Relaxed structures: I41/amd BaCu2O2(100) on Pnna BiNbO4(010)

1 cell of BaCu2O2(100) on 2 of BiNbO4(010), with [010] along [100]; the film is strained by −0.2% and −0.7% in the plane and +0.9% along its normal. The learned potential PET-MAD placed the film on the substrate, for up to three pairs of terminations. DFT then relaxed up to 6 Å on each side of the interface, with the rest of the substrate held and the rest of the film rigid, and the same atoms of each slab alone.

The interface (14 Ba, 16 Bi, 28 Cu, 16 Nb and 92 O atoms), relaxed in r2SCAN+rVV10:
166
Lattice="0 5.6805 0 -9.9596 0 0 0 0 56" pbc="T T F"
Bi -6.38 4.158 6.877
Bi -1.4 4.158 6.877
O -5.592 2.336 7.452
O -0.612 2.336 7.452
O -9.667 5.044 7.596
O -4.688 5.044 7.596
O -7.495 0.698 8.655
O -2.515 0.698 8.655
O -7.373 3.715 8.672
O -2.394 3.715 8.672
Nb -6.252 1.892 9.221
Nb -1.273 1.892 9.221
Nb -8.845 4.854 9.336
Nb -3.865 4.854 9.336
O -4.995 0.695 10.004
O -0.015 0.695 10.004
O -9.892 3.488 9.976
O -4.912 3.488 9.976
O -7.07 2.359 10.991
O -2.091 2.359 10.991
O -7.924 5.189 11.092
O -2.944 5.189 11.092
Bi -8.591 1.42 12.186
Bi -3.611 1.42 12.186
Bi -6.349 4.26 12.186
Bi -1.369 4.26 12.186
O -7.052 0.469 13.34
O -2.073 0.469 13.34
O -7.887 3.31 13.34
O -2.907 3.31 13.34
O -9.935 2.041 14.434
O -4.955 2.041 14.434
O -5.005 4.881 14.434
O -0.025 4.881 14.434
Nb -6.225 0.859 15.104
Nb -1.245 0.859 15.104
Nb -8.715 3.699 15.104
Nb -3.735 3.699 15.104
O -7.495 2.041 15.774
O -2.515 2.041 15.774
O -7.445 4.881 15.774
O -2.465 4.881 15.774
O -5.397 0.469 16.868
O -0.417 0.469 16.868
O -9.542 3.31 16.868
O -4.563 3.31 16.868
Bi -8.839 1.42 18.022
Bi -3.859 1.42 18.022
Bi -6.101 4.26 18.022
Bi -1.121 4.26 18.022
O -5.397 2.371 19.176
O -0.417 2.371 19.176
O -9.542 5.211 19.176
O -4.563 5.211 19.176
O -7.495 0.799 20.27
O -2.515 0.799 20.27
O -7.445 3.639 20.27
O -2.465 3.639 20.27
Nb -6.225 1.981 20.94
Nb -1.245 1.981 20.94
Nb -8.715 4.821 20.94
Nb -3.735 4.821 20.94
O -9.935 0.799 21.61
O -4.955 0.799 21.61
O -5.005 3.639 21.61
O -0.025 3.639 21.61
O -7.052 2.371 22.704
O -2.073 2.371 22.704
O -7.887 5.211 22.704
O -2.907 5.211 22.704
Bi -8.591 1.42 23.858
Bi -3.611 1.42 23.858
Bi -6.349 4.26 23.858
Bi -1.369 4.26 23.858
O -6.968 0.516 24.935
O -1.996 0.507 24.965
O -7.952 3.383 25.01
O -2.986 3.376 25.002
O -9.74 1.791 26.168
O -4.757 1.783 26.226
O -5.251 4.592 26.196
O -0.285 4.582 26.225
Nb -6.146 0.681 26.731
Nb -1.154 0.721 26.804
Nb -8.745 3.61 26.828
Nb -3.728 3.624 26.837
O -7.351 2.069 27.306
O -2.329 2.111 27.295
O -7.776 5.091 27.394
O -2.75 5.072 27.397
O -5.588 0.365 28.595
O -0.463 0.447 28.634
O -9.298 3.096 28.66
O -4.332 3.129 28.662
Bi -8.424 1.074 29.082
Bi -3.737 1.144 29.066
Cu -0.387 3.76 30.01
Ba -4.272 4.032 31.198
O -4.106 1.281 31.288
O -1.521 4.043 31.418
O -8.901 1.134 31.597
Ba -1.452 1.102 31.608
Cu -7.824 2.598 31.612
Cu -7.84 5.333 31.628
O -6.688 3.971 31.79
Cu -5.165 1.206 32.785
Cu -0.356 3.988 32.849
O -6.266 1.141 34.254
O -1.603 1.151 34.342
Cu -2.756 2.578 34.307
O -9.167 3.983 34.28
O -3.892 3.997 34.307
Cu -2.76 5.413 34.316
Ba -8.924 1.146 34.416
Ba -6.457 4.002 34.403
Cu -5.168 1.18 35.709
Cu -0.307 3.959 35.732
Ba -1.508 1.136 37.203
O -8.875 1.152 37.205
O -4.121 1.25 37.206
Cu -7.733 2.576 37.205
O -1.385 3.895 37.204
O -6.592 4.001 37.204
Ba -3.998 4.003 37.203
Cu -7.738 5.414 37.204
Cu -5.244 1.151 38.639
Cu -0.266 3.991 38.642
O -6.365 1.055 40.075
Ba -8.978 1.163 40.074
O -1.612 1.161 40.075
Cu -2.758 2.573 40.075
Ba -6.488 3.976 40.074
O -3.895 3.993 40.076
O -9.101 4.091 40.076
Cu -2.753 5.416 40.076
Cu -5.245 1.15 41.513
Cu -0.265 3.991 41.51
Ba -1.508 1.136 42.945
O -8.875 1.152 42.947
O -4.121 1.25 42.947
Cu -7.733 2.576 42.947
O -1.385 3.895 42.946
O -6.592 4.001 42.946
Ba -3.998 4.003 42.945
Cu -7.738 5.414 42.946
Cu -5.244 1.151 44.38
Cu -0.266 3.991 44.384
Ba -8.915 1.166 45.822
O -9.137 4.035 45.816
Ba -6.46 3.994 45.83
O -6.268 1.112 45.882
O -1.543 1.157 45.89
Cu -2.692 2.586 45.886
O -3.861 3.999 45.86
Cu -2.697 5.414 45.885
Cu -0.624 4.005 46.999
Cu -4.997 1.154 47.219
O -8.726 1.164 48.532
O -6.504 4.004 48.549
O -3.838 1.2 48.59
Cu -7.607 2.575 48.701
Ba -4.017 3.985 48.739
O -1.371 3.998 48.743
Cu -7.611 5.43 48.698
Ba -1.37 1.156 48.758
Cu -9.489 3.995 49.119

The strained slab of I41/amd BaCu2O2(100) alone (14 Ba, 28 Cu and 28 O atoms), relaxed in r2SCAN+rVV10:
70
Lattice="0 5.6805 0 -9.9596 0 0 0 0 32" pbc="T T F"
Cu -9.466 4.002 7.017
Ba -1.332 1.161 7.339
Cu -7.582 2.585 7.347
O -1.342 4.001 7.339
Cu -7.583 5.424 7.346
O -3.799 1.184 7.448
Ba -3.977 3.993 7.357
O -8.679 1.165 7.501
O -6.484 4.005 7.454
Cu -4.994 1.164 8.796
Cu -0.621 4.007 9.111
O -6.252 1.147 10.143
O -1.534 1.159 10.174
Cu -2.681 2.589 10.171
Ba -6.461 4.006 10.241
O -3.847 4.003 10.194
Cu -2.685 5.417 10.171
Ba -8.895 1.163 10.264
O -9.109 4.02 10.274
Cu -5.195 1.186 11.625
Cu -0.222 3.976 11.727
Ba -1.519 1.143 13.102
O -8.885 1.159 13.104
O -4.132 1.257 13.105
Cu -7.743 2.583 13.104
O -1.395 3.902 13.103
O -6.602 4.008 13.104
Ba -4.008 4.01 13.102
Cu -7.748 5.421 13.103
Cu -5.255 1.158 14.538
Cu -0.276 3.998 14.541
O -6.375 1.062 15.974
Ba -8.988 1.17 15.973
O -1.622 1.168 15.974
Cu -2.768 2.58 15.974
Ba -6.498 3.983 15.973
O -3.905 4 15.975
O -9.111 4.098 15.975
Cu -2.763 5.423 15.975
Cu -5.255 1.157 17.412
Cu -0.275 3.998 17.409
Ba -1.519 1.143 18.844
O -8.885 1.159 18.846
O -4.132 1.257 18.846
Cu -7.743 2.583 18.846
O -1.395 3.902 18.845
O -6.602 4.008 18.845
Ba -4.008 4.01 18.844
Cu -7.748 5.421 18.845
Cu -5.255 1.158 20.279
Cu -0.276 3.998 20.283
Ba -8.925 1.173 21.721
O -9.148 4.042 21.715
Ba -6.47 4.001 21.729
O -6.278 1.119 21.781
O -1.553 1.164 21.789
Cu -2.702 2.593 21.785
O -3.871 4.006 21.759
Cu -2.707 5.421 21.785
Cu -0.635 4.012 22.898
Cu -5.008 1.161 23.118
O -8.737 1.171 24.431
O -6.514 4.011 24.448
O -3.848 1.207 24.489
Cu -7.617 2.582 24.6
Ba -4.027 3.992 24.638
O -1.381 4.005 24.642
Cu -7.621 5.437 24.597
Ba -1.38 1.163 24.657
Cu -9.5 4.002 25.018
